Relaxed structures: Fm-3m CaO(100) on Pm-3m LaAlO3(100)

5 cells of CaO(100) on 4 of LaAlO3(100), with [031] along [010]; the film is strained by −0.4% and −0.4% in the plane and +0.4% along its normal. The learned potential PET-MAD placed the film on the substrate, for up to three pairs of terminations. DFT then relaxed up to 6 Å on each side of the interface, with the rest of the substrate held and the rest of the film rigid, and the same atoms of each slab alone.

The interface (20 Al, 40 Ca, 20 La and 100 O atoms), relaxed in r2SCAN+rVV10:
180
Lattice="7.5497 0 0 0 7.5497 0 0 0 51.2" pbc="T T F"
O 5.663 3.775 6.78
O 1.887 1.883 8.086
La 3.934 3.773 8.074
La 7.397 3.777 8.072
O 1.878 5.673 8.086
O 5.656 1.515 8.235
O 5.662 6.032 8.236
La 3.807 -0.001 8.354
La 7.521 7.549 8.354
O 5.663 3.773 9.865
Al 1.887 1.929 10.017
Al 1.886 5.62 10.017
O 1.889 0 10.052
O 0 1.873 10.067
O 3.774 1.874 10.07
Al 5.662 1.863 10.096
O 0 5.674 10.072
O 3.774 5.673 10.067
Al 5.662 5.685 10.096
O 1.887 3.775 10.151
O 5.662 7.548 10.358
La 0.033 0.003 11.989
La 3.739 0.002 11.989
O 1.886 1.855 11.966
O 5.664 2.01 11.968
La 0.015 3.777 11.959
La 3.756 3.777 11.957
O 5.661 5.537 11.967
O 1.888 5.694 11.966
O 1.887 0 13.854
O 5.662 0 13.854
O 0 1.887 13.854
Al 1.887 1.887 13.854
O 3.775 1.887 13.854
Al 5.662 1.887 13.854
O 1.887 3.775 13.854
O 5.662 3.775 13.854
O 0 5.662 13.854
Al 1.887 5.662 13.854
O 3.775 5.662 13.854
Al 5.662 5.662 13.854
La 0 0 15.742
La 3.775 0 15.742
O 1.887 1.887 15.742
O 5.662 1.887 15.742
La 0 3.775 15.742
La 3.775 3.775 15.742
O 1.887 5.662 15.742
O 5.662 5.662 15.742
O 1.887 0 17.629
O 5.662 0 17.629
O 0 1.887 17.629
Al 1.887 1.887 17.629
O 3.775 1.887 17.629
Al 5.662 1.887 17.629
O 1.887 3.775 17.629
O 5.662 3.775 17.629
O 0 5.662 17.629
Al 1.887 5.662 17.629
O 3.775 5.662 17.629
Al 5.662 5.662 17.629
La 0 0 19.517
La 3.775 0 19.517
O 1.887 1.887 19.517
O 5.662 1.887 19.517
La 0 3.775 19.517
La 3.775 3.775 19.517
O 1.887 5.662 19.517
O 5.662 5.662 19.517
O 5.661 3.775 21.217
O 1.887 0 21.398
O 0.03 1.869 21.44
Al 1.907 1.882 21.398
O 3.764 1.861 21.392
Al 5.655 1.914 21.393
Al 5.67 5.636 21.393
O 0.013 5.686 21.392
Al 1.869 5.668 21.398
O 3.746 5.683 21.442
O 5.665 0 21.517
O 1.889 3.775 21.467
O 5.659 2.166 23.226
O 5.67 5.385 23.227
La 0.138 0.03 23.318
La 0.101 3.739 23.337
La 3.677 3.811 23.335
La 3.632 7.519 23.326
O 1.954 1.803 23.384
O 1.82 5.747 23.386
O 5.663 0 24.826
Al 5.707 1.728 24.912
Al 5.62 5.822 24.913
O 1.888 3.775 25.111
O 1.891 0.001 25.332
O 4.037 2.062 25.258
O 7.329 2.203 25.254
O 3.995 5.349 25.251
O 7.29 5.488 25.263
Al 2.208 1.974 25.479
Al 1.57 5.576 25.478
O 2.403 2.164 27.332
O 1.38 5.387 27.331
Ca 0.216 3.001 27.446
Ca 3.567 4.548 27.444
Ca 1.894 0 27.728
Ca 4.876 1.436 27.741
Ca 6.462 6.112 27.74
O 5.666 3.774 27.76
O 7.098 0.741 27.859
O 4.238 6.808 27.858
O 0.405 3.055 30.033
Ca 5.668 3.775 30.05
O 3.381 4.495 30.033
O 1.893 0 30.076
Ca 7.175 0.784 30.086
O 4.851 1.528 30.065
Ca 2.611 2.285 30.059
Ca 1.175 5.264 30.06
O 6.485 6.021 30.065
Ca 4.162 6.764 30.086
Ca 1.893 0 32.453
O 7.178 0.755 32.453
Ca 4.913 1.51 32.453
O 2.648 2.265 32.453
Ca 0.383 3.02 32.453
O 5.668 3.775 32.453
Ca 3.403 4.53 32.453
O 1.138 5.285 32.453
Ca 6.423 6.04 32.453
O 4.158 6.795 32.453
O 1.893 0 34.86
Ca 7.178 0.755 34.86
O 4.913 1.51 34.86
Ca 2.648 2.265 34.86
O 0.383 3.02 34.86
Ca 5.668 3.775 34.86
O 3.403 4.53 34.86
Ca 1.138 5.285 34.86
O 6.423 6.04 34.86
Ca 4.158 6.795 34.86
Ca 1.893 0 37.267
O 7.178 0.755 37.267
Ca 4.913 1.51 37.267
O 2.648 2.265 37.267
Ca 0.383 3.02 37.267
O 5.668 3.775 37.267
Ca 3.403 4.53 37.267
O 1.138 5.285 37.267
Ca 6.423 6.04 37.267
O 4.158 6.795 37.267
O 1.893 0 39.674
Ca 7.178 0.755 39.674
O 4.913 1.51 39.674
Ca 2.648 2.265 39.674
O 0.383 3.02 39.674
Ca 5.668 3.775 39.674
O 3.403 4.53 39.674
Ca 1.138 5.285 39.674
O 6.423 6.04 39.674
Ca 4.158 6.795 39.674
O 7.177 0.755 42.059
Ca 4.914 1.509 42.069
O 2.648 2.265 42.059
Ca 0.385 3.019 42.069
O 5.668 3.775 42.059
Ca 3.404 4.529 42.069
O 1.138 5.285 42.059
Ca 6.424 6.039 42.069
O 4.157 6.795 42.059
Ca 1.895 7.549 42.069
Ca 7.18 0.752 44.441
O 4.913 1.507 44.409
Ca 2.65 2.262 44.441
O 0.383 3.017 44.409
Ca 5.67 3.772 44.441
O 3.403 4.527 44.409
Ca 1.14 5.282 44.441
O 6.423 6.037 44.409
Ca 4.16 6.792 44.441
O 1.893 7.547 44.409

The strained slab of Fm-3m CaO(100) alone (40 Ca and 40 O atoms), relaxed in r2SCAN+rVV10:
80
Lattice="7.5497 0 0 0 7.5497 0 0 0 30.24" pbc="T T F"
Ca 1.897 0 6.753
O 7.181 0.755 6.775
Ca 4.917 1.51 6.753
O 2.651 2.265 6.775
Ca 0.387 3.02 6.753
O 5.671 3.775 6.775
Ca 3.407 4.53 6.753
O 1.141 5.285 6.775
Ca 6.426 6.04 6.753
O 4.161 6.795 6.775
O 1.896 0 9.108
Ca 7.181 0.755 9.118
O 4.916 1.51 9.108
Ca 2.651 2.265 9.118
O 0.386 3.02 9.108
Ca 5.671 3.775 9.118
O 3.406 4.53 9.108
Ca 1.141 5.285 9.118
O 6.426 6.04 9.108
Ca 4.161 6.795 9.118
Ca 1.896 0.001 11.51
O 7.181 0.756 11.51
Ca 4.916 1.511 11.51
O 2.651 2.266 11.51
Ca 0.386 3.021 11.51
O 5.671 3.776 11.51
Ca 3.406 4.531 11.51
O 1.141 5.286 11.51
Ca 6.426 6.041 11.51
O 4.161 6.796 11.51
O 1.896 0.001 13.917
Ca 7.181 0.756 13.917
O 4.916 1.511 13.917
Ca 2.651 2.266 13.917
O 0.386 3.021 13.917
Ca 5.671 3.776 13.917
O 3.406 4.531 13.917
Ca 1.141 5.286 13.917
O 6.426 6.041 13.917
Ca 4.161 6.796 13.917
Ca 1.896 0.001 16.324
O 7.181 0.756 16.324
Ca 4.916 1.511 16.324
O 2.651 2.266 16.324
Ca 0.386 3.021 16.324
O 5.671 3.776 16.324
Ca 3.406 4.531 16.324
O 1.141 5.286 16.324
Ca 6.426 6.041 16.324
O 4.161 6.796 16.324
O 1.896 0.001 18.731
Ca 7.181 0.756 18.731
O 4.916 1.511 18.731
Ca 2.651 2.266 18.731
O 0.386 3.021 18.731
Ca 5.671 3.776 18.731
O 3.406 4.531 18.731
Ca 1.141 5.286 18.731
O 6.426 6.041 18.731
Ca 4.161 6.796 18.731
Ca 1.897 0 21.126
O 7.18 0.756 21.116
Ca 4.917 1.51 21.126
O 2.651 2.266 21.116
Ca 0.388 3.02 21.126
O 5.67 3.776 21.116
Ca 3.407 4.53 21.126
O 1.141 5.286 21.116
Ca 6.427 6.04 21.126
O 4.16 6.795 21.116
Ca 7.183 0.753 23.497
O 4.916 1.508 23.466
Ca 2.653 2.263 23.497
O 0.386 3.018 23.466
Ca 5.673 3.773 23.497
O 3.406 4.528 23.466
Ca 1.143 5.283 23.497
O 6.426 6.038 23.466
Ca 4.163 6.793 23.497
O 1.896 7.548 23.466

The interface (20 Al, 40 Ca, 20 La and 100 O atoms), relaxed in r2SCAN+rVV10:
180
Lattice="7.5497 0 0 0 7.5497 0 0 0 50.4" pbc="T T F"
O 0.111 2.016 6.843
O 3.663 2.019 6.842
O 0.109 5.532 6.843
O 3.662 5.53 6.842
Al 5.663 1.917 6.897
O 5.663 3.774 6.943
Al 5.663 5.633 6.897
O 5.662 7.549 6.854
Al 1.887 1.713 7.002
Al 1.886 5.838 7.003
O 1.888 0 7.132
La 3.849 0.001 8.723
La 7.475 0.002 8.723
O 5.661 1.831 8.739
O 1.887 2.134 8.746
La 3.841 3.777 8.717
La 7.483 3.776 8.718
O 1.887 5.41 8.745
O 5.661 5.715 8.739
O 1.886 7.548 10.512
Al 1.888 1.913 10.629
O 3.782 1.868 10.627
Al 5.662 1.879 10.648
O 7.543 1.874 10.627
O 5.661 3.774 10.597
Al 1.888 5.634 10.629
O 3.781 5.678 10.627
Al 5.662 5.668 10.647
O 7.543 5.672 10.627
O 5.666 7.549 10.657
O 1.892 3.774 10.763
La 0 0 12.51
La 3.775 0 12.51
O 1.887 1.887 12.51
O 5.662 1.887 12.51
La 0 3.775 12.51
La 3.775 3.775 12.51
O 1.887 5.662 12.51
O 5.662 5.662 12.51
O 1.887 0 14.397
O 5.662 0 14.397
O 0 1.887 14.397
Al 1.887 1.887 14.397
O 3.775 1.887 14.397
Al 5.662 1.887 14.397
O 1.887 3.775 14.397
O 5.662 3.775 14.397
O 0 5.662 14.397
Al 1.887 5.662 14.397
O 3.775 5.662 14.397
Al 5.662 5.662 14.397
La 0 0 16.285
La 3.775 0 16.285
O 1.887 1.887 16.285
O 5.662 1.887 16.285
La 0 3.775 16.285
La 3.775 3.775 16.285
O 1.887 5.662 16.285
O 5.662 5.662 16.285
O 1.887 0 18.172
O 5.662 0 18.172
O 0 1.887 18.172
Al 1.887 1.887 18.172
O 3.775 1.887 18.172
Al 5.662 1.887 18.172
O 1.887 3.775 18.172
O 5.662 3.775 18.172
O 0 5.662 18.172
Al 1.887 5.662 18.172
O 3.775 5.662 18.172
Al 5.662 5.662 18.172
La 7.529 0.003 20.049
La 3.795 7.545 20.05
O 5.717 1.875 20.076
O 1.825 2.012 20.063
La 0.003 3.768 20.054
La 3.773 3.781 20.055
O 1.951 5.54 20.063
O 5.609 5.677 20.076
O 1.882 0.001 21.617
Al 1.895 1.821 21.941
O 3.774 1.905 21.853
O 0.002 5.637 21.853
Al 1.882 5.73 21.942
O 5.668 0.001 21.984
Al 5.642 1.891 21.996
O 5.658 3.776 21.977
Al 5.684 5.661 21.996
O 7.537 1.906 22.084
O 1.891 3.776 22.113
O 3.789 5.655 22.08
O 2.045 1.462 23.795
La 3.683 3.563 23.784
La 0.089 3.986 23.782
O 1.734 6.09 23.794
La 7.547 0.171 23.859
La 3.786 7.38 23.862
O 5.446 1.821 23.999
O 5.879 5.732 23.997
O 1.885 3.778 25.081
O 7.256 0.718 26.446
O 4.079 6.843 26.444
Ca 4.995 1.594 26.681
Ca 6.344 5.968 26.684
O 5.672 3.78 26.774
Ca 1.893 0.008 26.878
Ca 0.562 3.018 26.86
Ca 3.221 4.546 26.858
O 2.786 2.168 27.063
O 1.005 5.397 27.065
O 1.894 0.008 29.232
Ca 7.179 0.744 29.211
O 4.985 1.49 29.183
O 0.387 2.988 29.204
Ca 5.668 3.782 29.152
O 3.401 4.575 29.203
O 6.352 6.074 29.183
Ca 4.157 6.82 29.211
Ca 2.698 2.262 29.253
Ca 1.09 5.303 29.254
Ca 1.894 0.007 31.604
O 7.178 0.762 31.604
Ca 4.914 1.517 31.604
O 2.649 2.272 31.604
Ca 0.384 3.027 31.604
O 5.669 3.782 31.604
Ca 3.404 4.537 31.604
O 1.139 5.292 31.604
Ca 6.423 6.047 31.604
O 4.159 6.802 31.604
O 1.894 0.007 34.011
Ca 7.178 0.762 34.011
O 4.914 1.517 34.011
Ca 2.649 2.272 34.011
O 0.384 3.027 34.011
Ca 5.669 3.782 34.011
O 3.404 4.537 34.011
Ca 1.139 5.292 34.011
O 6.423 6.047 34.011
Ca 4.159 6.802 34.011
Ca 1.894 0.007 36.418
O 7.178 0.762 36.418
Ca 4.914 1.517 36.418
O 2.649 2.272 36.418
Ca 0.384 3.027 36.418
O 5.669 3.782 36.418
Ca 3.404 4.537 36.418
O 1.139 5.292 36.418
Ca 6.423 6.047 36.418
O 4.159 6.802 36.418
O 1.894 0.007 38.825
Ca 7.178 0.762 38.825
O 4.914 1.517 38.825
Ca 2.649 2.272 38.825
O 0.384 3.027 38.825
Ca 5.669 3.782 38.825
O 3.404 4.537 38.825
Ca 1.139 5.292 38.825
O 6.423 6.047 38.825
Ca 4.159 6.802 38.825
Ca 1.895 0.006 41.22
O 7.178 0.762 41.21
Ca 4.915 1.516 41.22
O 2.648 2.272 41.21
Ca 0.385 3.026 41.22
O 5.668 3.782 41.21
Ca 3.405 4.536 41.22
O 1.138 5.292 41.21
Ca 6.425 6.046 41.22
O 4.158 6.802 41.21
O 1.893 0.005 43.56
Ca 7.18 0.759 43.592
O 4.913 1.515 43.56
Ca 2.65 2.269 43.592
O 0.384 3.025 43.56
Ca 5.67 3.779 43.592
O 3.403 4.535 43.56
Ca 1.14 5.289 43.592
O 6.423 6.044 43.56
Ca 4.16 6.799 43.592

The interface (20 Al, 40 Ca, 20 La and 100 O atoms), relaxed in r2SCAN+rVV10:
180
Lattice="7.5497 0 0 0 7.5497 0 0 0 51.2" pbc="T T F"
O 5.934 1.886 6.602
O 5.935 5.662 6.603
La 7.214 0.001 6.813
La 7.213 3.775 6.813
O 1.81 0 8.293
O 1.813 3.774 8.295
O 0.097 1.887 8.448
Al 5.506 1.888 8.446
O 0.097 5.66 8.448
Al 5.505 5.664 8.445
O 5.719 0 8.586
Al 1.943 1.887 8.632
O 5.716 3.775 8.586
Al 1.943 5.662 8.631
O 3.734 1.888 8.687
O 3.733 5.665 8.686
La 3.81 0.002 10.377
La 7.515 0.005 10.411
O 1.842 1.884 10.432
O 5.708 1.887 10.399
La 3.811 3.779 10.376
La 7.513 3.778 10.411
O 1.843 5.661 10.432
O 5.706 5.66 10.399
O 1.887 0 12.297
O 5.662 0 12.297
O 0 1.887 12.297
Al 1.887 1.887 12.297
O 3.775 1.887 12.297
Al 5.662 1.887 12.297
O 1.887 3.775 12.297
O 5.662 3.775 12.297
O 0 5.662 12.297
Al 1.887 5.662 12.297
O 3.775 5.662 12.297
Al 5.662 5.662 12.297
La 0 0 14.184
La 3.775 0 14.184
O 1.887 1.887 14.184
O 5.662 1.887 14.184
La 0 3.775 14.184
La 3.775 3.775 14.184
O 1.887 5.662 14.184
O 5.662 5.662 14.184
O 1.887 0 16.072
O 5.662 0 16.072
O 0 1.887 16.072
Al 1.887 1.887 16.072
O 3.775 1.887 16.072
Al 5.662 1.887 16.072
O 1.887 3.775 16.072
O 5.662 3.775 16.072
O 0 5.662 16.072
Al 1.887 5.662 16.072
O 3.775 5.662 16.072
Al 5.662 5.662 16.072
La 0 0 17.959
La 3.775 0 17.959
O 1.887 1.887 17.959
O 5.662 1.887 17.959
La 0 3.775 17.959
La 3.775 3.775 17.959
O 1.887 5.662 17.959
O 5.662 5.662 17.959
O 5.676 0.002 19.85
Al 1.885 1.886 19.849
O 3.771 1.876 19.831
Al 5.667 1.89 19.839
O 5.651 3.774 19.832
Al 1.886 5.664 19.849
O 3.77 5.675 19.817
Al 5.665 5.662 19.838
O 1.875 0.001 19.858
O 0.006 1.9 19.858
O 1.899 3.775 19.863
O 0.006 5.651 19.866
La 3.739 0.002 21.716
O 5.619 1.905 21.72
La 3.735 3.775 21.701
O 5.598 5.648 21.709
La 0.041 0.008 21.776
O 1.936 1.883 21.758
La 0.039 3.771 21.778
O 1.953 5.667 21.754
Al 5.719 1.883 23.519
O 7.508 1.881 23.507
O 1.935 3.775 23.544
Al 5.723 5.675 23.5
O 7.505 5.671 23.456
O 1.95 7.548 23.552
Al 1.748 1.897 23.718
O 3.874 1.9 23.722
Al 1.729 5.66 23.699
O 3.882 5.653 23.717
O 5.595 7.549 23.806
O 5.615 3.783 23.858
La 3.501 0.011 25.323
La 3.586 3.834 25.275
O 2.088 5.661 25.529
O 2.095 1.832 25.578
Ca 0.622 0.991 27.402
O 4.335 4.598 27.623
O 2.937 0.088 27.835
O 5.798 1.631 27.763
Ca 6.646 3.898 27.797
Ca 1.947 5.442 27.796
O 7.327 6.191 27.944
Ca 3.504 2.331 28.011
O 1.296 3.177 28.012
Ca 5.211 6.902 27.995
Ca 2.792 0.11 30.24
Ca 5.904 1.635 30.213
O 3.599 2.385 30.247
O 6.564 3.903 30.197
Ca 4.327 4.65 30.246
Ca 7.397 6.188 30.242
O 5.096 6.91 30.24
O 0.573 0.885 30.274
Ca 1.285 3.139 30.258
O 2.098 5.417 30.252
O 2.831 0.125 32.633
Ca 0.566 0.88 32.633
O 5.851 1.635 32.633
Ca 3.586 2.39 32.633
O 1.321 3.145 32.633
Ca 6.606 3.9 32.633
O 4.341 4.655 32.633
Ca 2.076 5.41 32.633
O 7.361 6.165 32.633
Ca 5.096 6.92 32.633
Ca 2.831 0.125 35.04
O 0.566 0.88 35.04
Ca 5.851 1.635 35.04
O 3.586 2.39 35.04
Ca 1.321 3.145 35.04
O 6.606 3.9 35.04
Ca 4.341 4.655 35.04
O 2.076 5.41 35.04
Ca 7.361 6.165 35.04
O 5.096 6.92 35.04
O 2.831 0.125 37.447
Ca 0.566 0.88 37.447
O 5.851 1.635 37.447
Ca 3.586 2.39 37.447
O 1.321 3.145 37.447
Ca 6.606 3.9 37.447
O 4.341 4.655 37.447
Ca 2.076 5.41 37.447
O 7.361 6.165 37.447
Ca 5.096 6.92 37.447
Ca 2.831 0.125 39.854
O 0.566 0.88 39.854
Ca 5.851 1.635 39.854
O 3.586 2.39 39.854
Ca 1.321 3.145 39.854
O 6.606 3.9 39.854
Ca 4.341 4.655 39.854
O 2.076 5.41 39.854
Ca 7.361 6.165 39.854
O 5.096 6.92 39.854
O 2.83 0.125 42.239
Ca 0.567 0.879 42.249
O 5.85 1.635 42.239
Ca 3.587 2.389 42.249
O 1.32 3.145 42.239
Ca 6.607 3.899 42.249
O 4.34 4.655 42.239
Ca 2.077 5.409 42.249
O 7.36 6.165 42.239
Ca 5.097 6.918 42.249
Ca 2.832 0.122 44.62
O 0.566 0.877 44.589
Ca 5.852 1.632 44.62
O 3.586 2.387 44.589
Ca 1.323 3.142 44.62
O 6.606 3.897 44.589
Ca 4.342 4.652 44.62
O 2.076 5.407 44.589
Ca 7.362 6.162 44.62
O 5.096 6.917 44.589
